Relaxed structures: F-43m InAs(110) on R-3m CaCN2(01-12)

3 cells of InAs(110) on 4 of CaCN2(01-12), with [1-1-2] along [2-1-10]; the film is strained by +2.0% and −1.6% in the plane and +0.1% along its normal. The learned potential PET-MAD placed the film on the substrate, for up to three pairs of terminations. DFT then relaxed up to 6 Å on each side of the interface, with the rest of the substrate held and the rest of the film rigid, and the same atoms of each slab alone.

The interface (33 As, 28 C, 28 Ca, 33 In and 56 N atoms), relaxed in r2SCAN+rVV10:
178
Lattice="7.3338 0 0 0 10.7578 0 0 0 56" pbc="T T F"
N 1.835 1.681 6.743
N 5.502 1.681 6.743
N 1.835 7.06 6.743
N 5.502 7.06 6.743
C 1.836 0.521 7.108
C 5.503 0.521 7.108
C 1.836 5.9 7.108
C 5.503 5.9 7.108
Ca 0.003 3.148 7.185
Ca 3.67 3.148 7.185
Ca 0.003 8.527 7.185
Ca 3.67 8.527 7.185
N 1.837 4.724 7.498
N 5.503 4.724 7.498
N 1.837 10.103 7.498
N 5.503 10.103 7.498
N 0 2.965 9.585
N 3.667 2.965 9.585
N 0 8.344 9.585
N 3.667 8.344 9.585
C 0 1.831 10.046
C 3.667 1.831 10.046
Ca 1.835 4.524 10.005
Ca 5.502 4.524 10.005
C 0 7.21 10.046
C 3.667 7.21 10.046
Ca 1.835 9.903 10.005
Ca 5.502 9.903 10.005
N 0.001 0.696 10.507
N 3.667 0.696 10.507
N 0.001 6.075 10.507
N 3.667 6.075 10.507
N 1.833 4.2 12.465
N 5.5 4.2 12.465
N 1.833 9.578 12.465
N 5.5 9.578 12.465
Ca 0 0.379 12.949
Ca 3.667 0.379 12.949
C 1.833 3.069 12.949
C 5.5 3.069 12.949
Ca 0 5.758 12.949
Ca 3.667 5.758 12.949
C 1.833 8.448 12.949
C 5.5 8.448 12.949
N 1.833 1.938 13.434
N 5.5 1.938 13.434
N 1.833 7.317 13.434
N 5.5 7.317 13.434
N 0 0.071 15.384
N 3.667 0.071 15.384
N 0 5.449 15.384
N 3.667 5.449 15.384
Ca 1.833 1.629 15.869
Ca 5.5 1.629 15.869
C 0 4.319 15.869
C 3.667 4.319 15.869
Ca 1.833 7.008 15.869
Ca 5.5 7.008 15.869
C 0 9.697 15.869
C 3.667 9.697 15.869
N 0 3.188 16.353
N 3.667 3.188 16.353
N 0 8.567 16.353
N 3.667 8.567 16.353
N 1.833 1.321 18.304
N 5.5 1.321 18.304
N 1.833 6.699 18.304
N 5.5 6.699 18.304
C 1.833 0.19 18.788
C 5.5 0.19 18.788
Ca 0 2.879 18.788
Ca 3.667 2.879 18.788
C 1.833 5.568 18.788
C 5.5 5.568 18.788
Ca 0 8.258 18.788
Ca 3.667 8.258 18.788
N 1.833 4.438 19.272
N 5.5 4.438 19.272
N 1.833 9.817 19.272
N 5.5 9.817 19.272
N 0.013 2.584 21.208
N 3.697 2.554 21.238
N 3.63 7.991 21.239
N 7.33 7.965 21.236
C 3.648 6.831 21.637
C 3.684 1.421 21.712
C 7.312 1.45 21.671
Ca 1.851 4.113 21.696
Ca 5.531 4.153 21.658
C 0.031 6.824 21.691
Ca 1.806 9.539 21.729
Ca 5.485 9.508 21.725
N 3.663 5.673 22.041
N 7.275 0.319 22.146
N 0.066 5.687 22.15
N 3.675 0.289 22.19
N 5.534 3.877 24.074
N 1.884 4.084 24.204
C 1.872 2.851 24.296
N 5.547 7.096 24.32
C 5.537 8.308 24.322
N 1.69 9.186 24.285
N 5.521 9.545 24.264
N 1.846 1.64 24.353
Ca 3.751 5.555 24.426
Ca 7.269 0.322 24.555
Ca 7.332 5.549 24.606
Ca 3.587 0.114 24.671
C 5.344 2.861 24.724
C 1.819 8.096 24.818
N 1.948 6.972 25.345
N 5.181 1.854 25.429
As 5.314 5.491 27.216
As 0.611 2.055 27.343
As 3.115 9.461 27.428
In 2.969 6.851 27.506
In 5.465 2.832 27.616
In 0.775 10.34 28.124
As 1.624 5.609 29.471
In 6.418 6.339 29.468
In 1.644 2.934 29.574
As 4.091 1.981 29.679
As 6.523 9.034 29.692
In 4.13 10.113 29.725
As 5.295 5.579 31.746
In 2.8 6.455 31.711
As 0.444 1.993 31.753
In 5.318 2.931 31.794
As 2.867 9.116 31.798
In 0.424 10.077 31.806
As 4.083 1.975 33.919
In 1.622 2.9 33.919
As 1.638 5.561 33.919
In 6.511 6.486 33.919
As 6.528 9.147 33.919
In 4.066 10.072 33.919
As 0.416 1.975 36.074
In 5.289 2.9 36.075
As 5.305 5.561 36.074
In 2.844 6.486 36.075
As 2.861 9.147 36.074
In 0.4 10.072 36.075
As 4.083 1.975 38.229
In 1.622 2.9 38.23
As 1.638 5.561 38.229
In 6.511 6.486 38.23
As 6.528 9.147 38.229
In 4.066 10.072 38.23
As 0.416 1.975 40.385
In 5.289 2.9 40.385
As 5.305 5.561 40.385
In 2.844 6.486 40.385
As 2.861 9.147 40.385
In 0.4 10.072 40.385
As 4.083 1.975 42.54
In 1.622 2.9 42.54
As 1.638 5.561 42.54
In 6.511 6.486 42.54
As 6.528 9.147 42.54
In 4.066 10.072 42.54
As 0.437 1.994 44.714
In 5.302 2.917 44.662
As 5.326 5.58 44.714
In 2.857 6.503 44.662
As 2.882 9.166 44.714
In 0.412 10.088 44.662
As 4.077 1.968 46.817
As 1.632 5.554 46.817
As 6.521 9.14 46.817
In 1.619 2.893 46.925
In 6.509 6.479 46.925
In 4.064 10.065 46.925
In 5.642 3.174 48.513
In 3.197 6.76 48.513
In 0.753 10.346 48.513
As 0.582 2.103 49.241
As 5.471 5.689 49.241
As 3.026 9.275 49.241

The strained slab of F-43m InAs(110) alone (33 As and 33 In atoms), relaxed in r2SCAN+rVV10:
66
Lattice="7.3338 0 0 0 10.7578 0 0 0 35.84" pbc="T T F"
As 0.593 2.099 6.902
As 5.482 5.684 6.902
As 3.038 9.271 6.902
In 5.657 3.171 7.63
In 3.213 6.756 7.63
In 0.768 10.342 7.63
In 1.625 2.897 9.211
In 6.514 6.483 9.211
In 4.07 10.069 9.211
As 4.088 1.974 9.337
As 1.644 5.56 9.337
As 6.533 9.146 9.337
As 0.448 2.005 11.431
As 5.337 5.591 11.431
As 2.892 9.177 11.431
In 5.311 2.927 11.488
In 2.867 6.513 11.488
In 0.422 10.099 11.488
As 4.083 1.991 13.611
In 1.622 2.916 13.611
As 1.639 5.577 13.611
In 6.511 6.502 13.611
As 6.528 9.163 13.611
In 4.067 10.088 13.611
As 0.417 1.991 15.766
In 5.289 2.916 15.766
As 5.306 5.577 15.766
In 2.844 6.502 15.766
As 2.861 9.163 15.766
In 0.4 10.088 15.766
As 4.083 1.991 17.921
In 1.622 2.916 17.922
As 1.639 5.577 17.921
In 6.511 6.502 17.922
As 6.528 9.163 17.921
In 4.067 10.088 17.922
As 0.417 1.991 20.076
In 5.289 2.916 20.077
As 5.306 5.577 20.076
In 2.844 6.502 20.077
As 2.861 9.163 20.076
In 0.4 10.088 20.077
As 4.083 1.991 22.231
In 1.622 2.916 22.232
As 1.639 5.577 22.231
In 6.511 6.502 22.232
As 6.528 9.163 22.231
In 4.067 10.088 22.232
As 0.438 2.01 24.406
In 5.302 2.933 24.353
As 5.327 5.596 24.406
In 2.857 6.519 24.353
As 2.882 9.182 24.406
In 0.413 10.104 24.353
As 4.077 1.984 26.509
As 1.632 5.57 26.509
As 6.522 9.156 26.509
In 1.62 2.909 26.617
In 6.509 6.495 26.617
In 4.064 10.081 26.617
In 5.642 3.19 28.205
In 3.198 6.776 28.205
In 0.753 10.362 28.205
As 0.582 2.119 28.933
As 5.471 5.705 28.933
As 3.027 9.291 28.933
